Relaxed structures from a DFT study of P on Si's site next to a vacancy of C in SiC (F-43m)

They can include metastable forms and reference structures, such as a clean host or a free molecule. Learned potentials proposed many of the starting structures, and made any amorphous part.

A periodic cell (C127PSi127, net moment 1 μB), relaxed in HSE06:
255
Lattice="-8.6976 8.6976 8.6976 8.6976 -8.6976 8.6976 8.6976 8.6976 -8.6976" pbc="T T T"
Si 6.531 8.695 -6.525
C 7.605 5.436 -5.425
C 11.957 5.435 -5.427
C 5.437 7.614 -5.434
Si 8.692 4.35 -4.337
Si 4.347 4.35 -4.348
Si 6.52 6.526 -4.343
Si 4.347 8.704 -4.347
C 7.607 3.264 -3.255
C 11.962 3.259 -3.255
C 5.432 5.438 -3.259
C 9.782 5.439 -3.255
C 7.605 7.619 -3.257
C 5.425 9.801 -3.254
Si 8.701 2.178 -2.173
Si 2.175 4.347 -2.175
Si 10.873 4.35 -2.172
Si 6.519 4.35 -2.171
Si 4.346 6.526 -2.173
Si 8.692 6.529 -2.172
Si 2.174 8.701 -2.175
Si 6.512 8.71 -2.172
Si 4.328 10.897 -2.168
C 7.616 1.093 -1.09
C 11.962 1.084 -1.085
C 1.093 3.255 -1.088
C 5.433 3.26 -1.086
C 9.787 3.264 -1.086
C 3.261 5.436 -1.088
C 7.607 5.439 -1.085
C 1.09 7.612 -1.088
C 5.432 7.616 -1.086
C 3.254 9.793 -1.085
C 5.333 12.059 -1.08
C 1.186 16.206 -1.081
Si 2.18 2.166 -0.002
Si 6.523 2.173 -0.003
Si 10.873 2.173 -0.001
Si 0.005 4.345 -0.002
Si 4.347 4.348 0
Si 8.696 4.35 -0.001
Si 2.177 6.525 -0.001
Si 6.52 6.527 0.001
Si 4.344 8.705 0
Si 2.162 10.867 0.012
Si -0.006 13.034 0.012
Si 4.166 13.175 0.057
Si 2.303 15.036 0.055
C 1.099 1.074 1.085
C 5.438 1.077 1.079
C 9.784 1.086 1.085
C 14.14 1.084 1.088
C -1.081 3.255 1.085
C 3.262 3.257 1.087
C 7.608 3.261 1.085
C 11.962 3.261 1.085
C 1.092 5.434 1.083
C 5.434 5.437 1.086
C 9.783 5.439 1.085
C 3.263 7.613 1.088
C 7.607 7.617 1.088
C 1.08 9.778 1.094
C 5.425 9.798 1.087
C 3.228 11.941 1.123
C -1.095 11.953 1.094
C 1.069 14.1 1.122
C -1.075 16.297 1.087
Si 4.358 -2.165 2.196
Si 13.047 -2.173 2.175
Si 2.181 -0.013 2.17
Si 6.521 -0.002 2.177
Si 10.871 -0.001 2.172
Si 0.004 2.166 2.172
Si 4.348 2.167 2.171
Si 8.695 2.173 2.17
Si 13.049 2.176 2.174
Si -2.17 4.349 2.169
Si 2.175 4.347 2.174
Si 6.521 4.348 2.172
Si 10.872 4.349 2.168
Si 0.007 6.524 2.167
Si 4.35 6.525 2.175
Si 8.699 6.526 2.174
Si 2.176 8.698 2.178
Si 6.52 8.706 2.173
Si -0.002 10.871 2.181
Si 4.339 10.873 2.182
Si -2.175 13.049 2.178
Si 2.155 13.027 2.208
Si 0.001 15.211 2.182
C -1.08 5.439 3.25
C 7.606 -3.262 3.264
C 11.958 -3.261 3.261
C 1.088 -1.09 3.264
C 5.442 -1.081 3.28
C 9.781 -1.088 3.258
C -1.089 1.09 3.264
C 3.261 1.083 3.263
C 7.61 1.087 3.26
C 11.958 1.088 3.258
C -3.262 3.272 3.265
C 1.084 3.26 3.262
C 5.435 3.258 3.258
C 9.783 3.261 3.252
C 3.262 5.435 3.261
C 7.61 5.436 3.258
C 1.091 7.609 3.26
C 5.439 7.612 3.263
C -1.087 9.785 3.261
C 3.261 9.78 3.273
C 1.075 11.947 3.289
Si 8.697 -4.351 4.35
Si 10.87 -2.173 4.348
Si 8.697 -0.001 4.347
Si 2.172 2.174 4.349
Si 6.522 2.174 4.347
Si 10.866 2.177 4.341
Si 4.349 4.347 4.347
Si 8.699 4.343 4.341
Si -0.006 4.353 4.348
Si -2.155 6.547 4.32
Si 2.175 6.522 4.349
Si 0.008 8.702 4.344
Si -2.17 10.881 4.344
Si 4.349 -4.35 4.355
Si 2.173 -2.174 4.355
Si 6.526 -2.175 4.357
Si -0.002 0.002 4.35
Si 4.348 0.003 4.357
Si -2.181 2.18 4.352
Si 6.529 6.522 4.351
Si 4.351 8.695 4.354
Si 2.175 10.867 4.361
C 5.439 -3.265 5.442
C 9.785 -3.263 5.436
C 3.258 -1.084 5.442
C 7.613 -1.087 5.44
C 11.958 -1.084 5.435
C 1.077 1.096 5.44
C 5.435 1.09 5.44
C 9.784 1.088 5.432
C -1.112 3.281 5.442
C 3.26 3.262 5.436
C 7.611 3.261 5.432
C 11.954 3.268 5.425
C 1.085 5.436 5.435
C 5.438 5.435 5.435
C 9.79 5.432 5.424
C -3.253 5.495 5.409
C -5.378 7.619 5.409
C -1.077 7.618 5.425
C 3.263 7.607 5.439
C 7.625 7.6 5.444
C -3.255 9.795 5.425
C 1.089 9.782 5.443
C 5.444 9.779 5.441
C -5.436 11.957 5.435
Si 6.53 -4.355 6.525
Si 4.347 -2.175 6.525
Si 8.701 -2.174 6.524
Si 2.167 0.007 6.525
Si 6.519 -0.003 6.524
Si -0.017 2.189 6.525
Si 4.348 2.178 6.524
Si 8.685 2.162 6.52
Si 6.526 4.348 6.523
Si 10.832 4.311 6.525
Si -2.207 4.379 6.53
Si 2.172 4.35 6.523
P -4.334 6.539 6.492
Si -0.001 6.526 6.52
Si 4.351 6.521 6.524
Si 8.722 6.503 6.529
Si -6.494 8.665 6.53
Si -2.156 8.716 6.501
Si 2.176 8.694 6.526
Si 6.535 8.687 6.525
Si -4.347 10.871 6.52
Si 4.354 10.867 6.526
C 5.448 -5.448 7.612
C 3.261 -3.262 7.612
C 7.615 -3.265 7.61
C 1.075 -1.075 7.612
C 5.433 -1.09 7.61
C -1.122 1.122 7.614
C 3.258 1.092 7.61
C 7.602 1.079 7.61
C 9.754 3.231 7.62
C 1.08 3.268 7.61
C 5.437 3.264 7.61
C -1.096 5.444 7.608
C 3.261 5.436 7.61
C 7.618 5.429 7.613
C -3.249 7.623 7.554
C 1.086 7.608 7.611
C 5.441 7.607 7.612
C -5.429 9.776 7.608
Si 6.542 -6.541 8.697
Si 4.354 -4.354 8.695
Si 2.169 -2.169 8.695
Si 6.525 -2.176 8.694
Si -0.018 0.019 8.697
Si 4.347 0.002 8.694
Si 8.697 -0.001 8.696
Si -2.228 2.228 8.699
Si 2.17 2.18 8.696
Si 6.521 2.174 8.696
Si -0.008 4.355 8.696
Si 4.35 4.352 8.697
Si -2.188 6.524 8.69
Si 2.173 6.522 8.698
Si 6.53 6.519 8.697
Si -8.645 8.644 8.699
Si -4.349 8.685 8.69
Si -0.002 8.698 8.694
Si 4.352 8.695 8.699
C 5.439 -3.264 9.781
C 3.259 -1.084 9.781
C 7.613 -1.089 9.779
C 1.081 1.094 9.783
C 5.434 1.09 9.779
C -1.101 3.273 9.783
C 3.259 3.267 9.781
C 1.082 5.437 9.784
C 5.438 5.438 9.786
C -3.273 5.458 9.791
C -5.414 7.598 9.79
C -1.098 7.612 9.777
C 3.262 7.609 9.784
Si 4.352 -2.171 10.862
Si 2.174 0.005 10.867
Si 6.53 0.007 10.859
Si -0.009 2.179 10.869
Si 4.349 2.182 10.864
Si 2.172 4.349 10.872
Si -2.187 4.356 10.868
Si -0.008 6.523 10.869
C 5.445 -1.077 11.938
C 3.264 1.095 11.947
C 3.264 -3.259 11.951
C 1.097 -1.087 11.963
C -1.085 1.086 11.962
C -3.264 3.263 11.961
C 1.085 3.259 11.96
C 5.434 3.265 11.958
Si 4.343 -4.335 13.044
Si 2.187 -2.179 13.044
Si 0.005 -0.006 13.05
Si 4.372 0.02 13.018
Si -2.173 2.173 13.048
Si 2.178 2.169 13.046
C 1.106 1.063 14.14
C -1.079 3.251 14.137
Si 0.014 2.158 15.223
C -1.053 1.053 16.312

A periodic cell (C127PSi127, charge +2, net moment 1 μB), relaxed in DD-r2SCAN (15.3% exact exchange):
255
Lattice="-8.6887 8.6887 8.6887 8.6887 -8.6887 8.6887 8.6887 8.6887 -8.6887" pbc="T T T"
Si 8.682 8.681 -8.676
C 7.605 7.601 -7.599
Si 6.529 8.681 -6.523
C 7.602 5.429 -5.429
C 5.443 7.615 -5.432
C 9.781 7.592 -5.424
Si 4.344 4.346 -4.342
Si 6.52 6.514 -4.343
Si 10.868 6.504 -4.337
Si 4.346 8.691 -4.347
C 7.601 3.257 -3.257
C 11.943 3.26 -3.261
C 5.43 5.432 -3.258
C 9.773 5.427 -3.257
C 3.261 7.605 -3.26
C 7.603 7.601 -3.256
C 5.443 9.776 -3.27
C 3.266 11.946 -3.266
C 3.25 3.257 -3.25
Si 4.342 2.173 -2.166
Si 6.517 4.344 -2.172
Si 10.855 4.342 -2.173
Si 2.174 4.355 -2.175
Si 4.347 6.519 -2.174
Si 8.69 6.511 -2.166
Si 2.176 8.692 -2.175
Si 6.52 8.688 -2.169
Si 4.349 10.862 -2.174
Si 2.173 13.035 -2.172
C 3.245 1.088 -1.073
C 11.948 1.088 -1.086
C 5.429 3.257 -1.085
C 9.773 3.257 -1.086
C 3.255 5.428 -1.083
C 7.601 5.429 -1.085
C 11.941 5.434 -1.089
C 5.43 7.602 -1.087
C 9.773 7.601 -1.083
C 3.262 9.774 -1.09
C 1.089 11.947 -1.088
Si 15.135 2.155 -0.069
Si 4.347 -0.001 0.004
Si 2.179 2.179 0.013
Si 6.518 2.171 0
Si 10.853 2.171 -0.001
Si 4.351 4.345 0
Si 8.687 4.343 0.001
Si 13.007 4.352 -0.007
Si 2.174 6.519 -0.01
Si 6.517 6.516 0.001
Si 10.855 6.517 0.003
Si 0 8.696 -0.001
Si 4.344 8.687 -0.002
Si 8.688 8.688 0.004
Si 2.174 10.862 -0.002
Si 6.515 10.859 0.003
Si 0.001 13.03 0
Si 2.172 15.202 0.004
C 3.26 -1.088 1.088
C 7.603 -1.087 1.085
C 11.955 -1.079 1.087
C 1.082 1.089 1.134
C 5.431 1.085 1.086
C 9.774 1.085 1.085
C 14.142 1.112 1.096
C 3.259 3.255 1.089
C 7.602 3.258 1.087
C 11.945 3.26 1.084
C 1.06 5.407 1.096
C 5.429 5.429 1.087
C 9.773 5.431 1.088
C 3.25 7.594 1.087
C 7.601 7.602 1.088
C 1.087 9.775 1.085
C 5.427 9.771 1.087
C -1.086 11.947 1.087
C 3.258 11.946 1.085
C 1.086 14.118 1.086
Si 8.69 -2.171 2.171
Si 13.038 -2.17 2.171
Si 2.198 -0.027 2.202
Si 6.52 -0.001 2.172
Si 10.859 0.002 2.171
P 0.061 2.11 2.234
Si 4.355 2.168 2.177
Si 8.687 2.172 2.172
Si 13.019 2.175 2.169
Si 2.179 4.332 2.166
Si 6.518 4.345 2.174
Si 10.853 4.346 2.174
Si -0.004 6.53 2.169
Si 4.342 6.511 2.171
Si 8.686 6.517 2.174
Si -2.174 8.696 2.174
Si 2.17 8.69 2.171
Si 6.514 8.686 2.172
Si -0.001 10.861 2.172
Si 4.343 10.859 2.171
Si -2.173 13.03 2.174
Si 2.173 13.029 2.172
Si 0.004 15.194 2.177
C -1.077 5.407 3.233
C 7.603 -3.258 3.257
C 11.95 -3.254 3.259
C 5.433 -1.087 3.258
C 9.776 -1.085 3.258
C -1.039 1.089 3.255
C 3.268 1.08 3.265
C 7.603 1.087 3.258
C 11.95 1.089 3.256
C 1.082 3.211 3.255
C 5.431 3.258 3.259
C 9.774 3.259 3.26
C 3.245 5.418 3.257
C 7.602 5.433 3.262
C 1.083 7.599 3.256
C 5.426 7.599 3.259
C -1.088 9.775 3.26
C 3.257 9.772 3.258
C 7.601 9.774 3.259
C -3.261 11.947 3.262
C 1.085 11.946 3.258
C 5.43 11.945 3.257
C 3.259 14.116 3.258
Si 6.518 -2.171 4.339
Si 10.864 -2.169 4.341
Si 8.691 0.004 4.341
Si 6.52 2.173 4.346
Si 10.859 2.173 4.343
Si 4.347 4.34 4.346
Si 8.687 4.346 4.347
Si -4.348 4.355 4.347
Si -2.183 6.519 4.347
Si 2.169 6.514 4.342
Si 6.514 6.517 4.346
Si -4.348 8.692 4.349
Si -0.002 8.69 4.343
Si 4.34 8.685 4.341
Si -2.175 10.862 4.347
Si 2.168 10.858 4.341
Si 6.514 10.86 4.337
Si -0.001 13.029 4.346
Si 4.343 13.031 4.339
Si 0.029 -0.027 4.371
Si 4.356 -0.008 4.352
Si 2.198 2.142 4.371
Si -2.16 2.179 4.352
Si -0.007 4.332 4.352
C 7.6 -5.428 5.429
C 5.426 -3.255 5.425
C 9.773 -3.258 5.432
C 3.259 -1.088 5.433
C 7.601 -1.083 5.428
C 1.092 1.08 5.441
C 5.433 1.087 5.432
C 9.776 1.087 5.43
C -1.084 3.255 5.432
C 3.26 3.257 5.433
C 7.603 3.259 5.431
C -3.256 5.428 5.428
C 1.084 5.418 5.418
C 5.429 5.43 5.431
C 9.775 5.435 5.435
C -5.433 7.605 5.434
C -1.086 7.594 5.423
C 3.256 7.599 5.429
C 7.603 7.61 5.439
C -3.263 9.774 5.435
C 1.085 9.772 5.43
C 5.43 9.776 5.432
Si 6.508 -4.337 6.492
Si 4.343 -2.171 6.516
Si 8.695 -2.156 6.501
Si 2.179 -0.008 6.529
Si 6.518 0.006 6.516
Si 0.004 2.168 6.528
Si 4.349 2.17 6.522
Si 8.69 2.174 6.516
Si -2.173 4.345 6.524
Si 2.172 4.34 6.52
Si 6.517 4.343 6.517
Si -4.347 6.519 6.52
Si -0.002 6.511 6.515
Si 4.341 6.513 6.514
Si 8.687 6.518 6.522
Si -6.52 8.691 6.519
Si -2.175 8.687 6.517
Si 2.168 8.685 6.513
Si 6.505 8.686 6.514
Si -0.002 10.859 6.516
Si 4.328 10.853 6.501
C 7.612 -7.577 7.626
C 5.418 -5.409 7.591
C 9.749 -5.44 7.626
C 7.581 -3.247 7.591
C 5.426 -1.08 7.599
C 9.773 -1.088 7.603
C -1.087 1.085 7.604
C 3.259 1.087 7.606
C 7.603 1.087 7.603
C -3.258 3.257 7.602
C 1.086 3.258 7.604
C 5.431 3.259 7.604
C -5.431 5.432 7.603
C -1.086 5.429 7.602
C 3.258 5.43 7.602
C 7.603 5.431 7.604
C -7.605 7.615 7.616
C -3.26 7.602 7.603
C 1.086 7.599 7.599
C 5.433 7.605 7.606
C -1.087 9.771 7.6
Si 8.705 -4.275 8.62
Si 6.508 -2.147 8.681
Si 4.343 0.006 8.691
Si 2.173 2.173 8.693
Si 6.517 2.174 8.69
Si -4.345 4.344 8.69
Si 0.001 4.345 8.691
Si 4.344 4.343 8.69
Si -2.172 6.516 8.69
Si 2.173 6.517 8.687
Si 6.516 6.509 8.689
Si -0.001 8.686 8.687
Si 4.341 8.686 8.678
C 5.418 -3.247 9.754
C 3.255 -1.083 9.774
C 7.6 -1.085 9.773
C 1.085 1.087 9.776
C 5.43 1.087 9.776
C -1.086 3.258 9.775
C 3.258 3.259 9.776
C -3.258 5.429 9.774
C 1.089 5.433 9.775
C 5.431 5.431 9.776
Si 6.447 -4.275 10.878
Si 4.328 -2.156 10.868
Si 2.168 0.004 10.864
Si -0.001 2.172 10.86
Si 4.343 2.174 10.863
Si -2.172 4.343 10.86
Si 2.174 4.346 10.86
Si -4.339 6.511 10.863
C 5.453 -5.44 11.922
C 3.259 -3.258 11.946
C 1.085 -1.085 11.949
C 5.43 -1.088 11.946
C 3.257 1.087 11.949
C 1.087 3.259 11.947
Si 2.168 -2.169 13.037
Si -0.002 0.002 13.032
Si 2.17 2.173 13.032
Si 0 4.346 13.026
C 1.083 1.089 14.123
Si -0.004 2.175 15.192

A periodic cell (C127PSi127, charge +1), relaxed in DD-r2SCAN (15.3% exact exchange):
255
Lattice="-8.6887 8.6887 8.6887 8.6887 -8.6887 8.6887 8.6887 8.6887 -8.6887" pbc="T T T"
Si 8.673 6.515 -6.501
Si 6.515 8.691 -6.514
C 7.594 5.43 -5.422
C 5.429 7.606 -5.429
C 9.774 7.599 -5.434
Si 8.685 4.347 -4.337
Si 13.032 4.343 -4.34
Si 6.511 6.519 -4.339
Si 10.859 6.516 -4.34
Si 4.342 8.691 -4.341
C 7.604 3.263 -3.255
C 11.949 3.258 -3.256
C 5.428 5.431 -3.256
C 9.774 5.433 -3.256
C 7.601 7.606 -3.257
C 5.425 9.78 -3.254
C 3.267 11.988 -3.211
Si 4.35 2.178 -2.178
Si 8.697 2.181 -2.172
Si 13.035 2.171 -2.17
Si 6.517 4.347 -2.17
Si 10.863 4.347 -2.17
Si 4.343 6.516 -2.171
Si 8.687 6.519 -2.17
Si 2.17 8.684 -2.172
Si 6.513 8.691 -2.17
Si 4.338 10.857 -2.166
Si 2.137 12.998 -2.095
C 7.614 1.098 -1.089
C 11.948 1.087 -1.084
C 1.088 3.255 -1.088
C 5.431 3.259 -1.085
C 9.779 3.264 -1.084
C 3.259 5.43 -1.087
C 7.603 5.432 -1.084
C 5.431 7.603 -1.084
C 3.253 9.774 -1.081
C 1.057 11.918 -1.057
C 5.383 11.988 -1.095
C 1.127 16.244 -1.095
Si 8.689 0.004 -0.004
Si 13.032 0.003 0.003
Si 2.176 2.172 -0.004
Si 6.52 2.173 -0.004
Si 10.862 2.174 0.001
Si 0.002 4.343 -0.002
Si 4.347 4.345 0.001
Si 8.69 4.346 0.001
Si 2.174 6.515 -0.002
Si 6.519 6.517 0.003
Si 4.344 8.684 0.002
Si 2.155 10.832 0.017
Si 4.267 12.998 0.035
Si 2.137 15.128 0.035
C 11.946 -1.081 1.091
C 1.092 1.078 1.08
C 5.428 1.073 1.073
C 9.774 1.089 1.089
C 14.12 1.09 1.091
C -1.084 3.256 1.086
C 3.26 3.255 1.084
C 7.605 3.258 1.089
C 11.948 3.261 1.089
C 1.091 5.428 1.081
C 5.435 5.43 1.091
C 9.777 5.432 1.089
C 3.26 7.601 1.086
C 7.606 7.604 1.091
C 1.077 9.761 1.095
C 5.426 9.779 1.086
C 3.229 11.918 1.115
C 1.057 14.09 1.115
C -1.083 16.287 1.086
Si 13.031 -2.169 2.174
Si 2.167 -0.015 2.158
Si 6.513 -0.003 2.168
Si 10.859 0.007 2.178
Si 0.001 2.17 2.171
Si 4.345 2.166 2.164
Si 8.689 2.173 2.175
Si 13.033 2.18 2.179
Si -2.169 4.348 2.171
Si 2.173 4.343 2.17
Si 6.523 4.343 2.178
Si 10.864 4.348 2.173
Si 0.009 6.517 2.163
Si 4.346 6.515 2.174
Si 8.696 6.517 2.179
Si 2.174 8.681 2.176
Si 6.518 8.688 2.174
Si 4.343 10.846 2.187
Si -0.005 10.857 2.177
Si 2.155 13.017 2.201
C 3.258 1.071 3.243
C -1.074 5.434 3.246
C 11.944 -3.257 3.257
C 5.425 -1.09 3.253
C 9.769 -1.085 3.255
C -1.088 1.089 3.26
C 7.601 1.085 3.256
C 11.947 1.101 3.273
C -3.26 3.272 3.272
C 1.086 3.256 3.256
C 5.431 3.253 3.255
C 9.78 3.265 3.267
C 3.259 5.428 3.257
C 7.617 5.431 3.273
C 1.091 7.6 3.257
C 5.433 7.602 3.26
C -1.085 9.776 3.257
C 3.257 9.767 3.266
C 1.077 11.938 3.272
C 5.426 11.947 3.255
C 3.253 14.115 3.259
Si 13.031 -4.341 4.344
Si 6.513 -2.174 4.342
Si 10.857 -2.172 4.342
Si -0.002 0.002 4.345
Si 4.342 -0.003 4.342
Si 8.686 -0.001 4.342
Si -2.176 2.177 4.348
Si 2.17 2.167 4.338
Si 6.515 2.17 4.342
Si 0 4.348 4.341
Si 4.344 4.341 4.342
Si -2.142 6.546 4.314
Si 2.174 6.515 4.344
Si 6.518 6.515 4.348
Si 0.013 8.696 4.337
Si 4.346 8.683 4.35
Si -2.165 10.874 4.337
Si 10.855 2.187 4.36
Si 8.702 4.339 4.36
Si -4.342 4.37 4.353
Si 2.174 10.857 4.352
C 11.946 -5.43 5.429
C 5.431 -3.26 5.43
C 9.77 -3.259 5.425
C 3.256 -1.085 5.43
C 7.6 -1.087 5.427
C 11.945 -1.086 5.43
C 1.081 1.09 5.429
C 5.429 1.085 5.427
C 9.774 1.09 5.435
C -1.1 3.272 5.432
C 3.257 3.254 5.425
C 7.606 3.258 5.435
C 1.086 5.43 5.429
C 5.43 5.429 5.43
C -3.232 5.492 5.404
C -5.37 7.629 5.404
C -1.069 7.615 5.419
C 3.259 7.601 5.433
C 7.608 7.598 5.435
C -3.247 9.792 5.419
C 1.091 9.777 5.433
C 5.433 9.773 5.432
C 9.815 5.44 5.477
Si 6.519 -4.347 6.517
Si 10.86 -4.344 6.514
Si 4.343 -2.173 6.517
Si 8.687 -2.174 6.514
Si 2.169 0.003 6.517
Si 6.511 -0.005 6.514
Si -0.007 2.18 6.516
Si 4.342 2.171 6.514
Si 8.673 2.157 6.518
Si 2.172 4.344 6.514
Si 6.512 4.343 6.517
Si -2.181 4.37 6.513
Si 0.005 6.523 6.511
Si 4.344 6.516 6.517
Si 8.685 6.51 6.523
P -4.302 6.559 6.474
Si -6.492 8.681 6.513
Si -2.142 8.72 6.488
Si 2.174 8.689 6.518
Si 6.518 8.685 6.518
C -3.232 7.63 7.541
C 5.435 -5.435 7.603
C 3.259 -3.257 7.604
C 7.603 -3.26 7.601
C 1.081 -1.081 7.603
C 5.428 -1.088 7.602
C 9.774 -1.088 7.6
C -1.101 1.101 7.602
C 3.256 1.087 7.601
C 7.594 1.078 7.603
C 1.082 3.261 7.601
C 5.428 3.258 7.6
C -1.089 5.436 7.597
C 3.257 5.432 7.602
C 7.601 5.426 7.607
C 1.086 7.604 7.603
C 5.43 7.603 7.605
C -5.425 9.772 7.597
Si 6.523 -6.522 8.69
Si 4.347 -4.345 8.689
Si 2.171 -2.169 8.689
Si 6.517 -2.174 8.686
Si -0.006 0.007 8.69
Si 4.342 0.001 8.686
Si 8.685 -0.008 8.687
Si -2.188 2.187 8.694
Si 2.17 2.174 8.687
Si 6.508 2.169 8.687
Si -0.001 4.348 8.685
Si 4.342 4.347 8.686
Si 8.66 4.328 8.705
Si -2.181 6.52 8.664
Si 2.172 6.519 8.69
Si 6.512 6.516 8.69
Si -8.675 8.674 8.694
Si -4.341 8.681 8.664
C -3.306 5.44 9.734
C -5.422 7.556 9.734
C 5.431 -3.259 9.774
C 3.257 -1.084 9.774
C 7.604 -1.089 9.77
C 1.083 1.089 9.775
C 5.427 1.088 9.77
C 7.588 3.25 9.784
C -1.095 3.265 9.769
C 3.256 3.264 9.77
C 1.082 5.432 9.772
C 5.428 5.433 9.775
C -1.1 7.601 9.761
Si 6.523 0.007 10.848
Si -2.188 4.339 10.847
Si 4.35 -2.166 10.855
Si 2.176 0.004 10.86
Si -0.003 2.173 10.86
Si 4.344 2.181 10.852
Si 2.17 4.346 10.859
Si 6.508 4.347 10.864
Si -4.351 6.511 10.865
Si -0.007 6.517 10.853
C 3.264 -3.252 11.95
C 5.442 -1.074 11.929
C -1.084 1.085 11.948
C 3.261 1.098 11.935
C 1.083 3.258 11.945
C 5.427 3.263 11.945
C -1.101 5.431 11.932
C 1.099 -1.088 11.961
Si 2.197 -2.169 13.041
Si 0.004 -0.003 13.036
Si 4.373 0.031 13.002
Si -2.171 2.17 13.034
Si 2.176 2.173 13.029
Si -0.006 4.343 13.027
C 1.099 1.073 14.121
C -1.083 3.253 14.118
Si 0.008 2.166 15.204
C -1.072 1.071 16.291
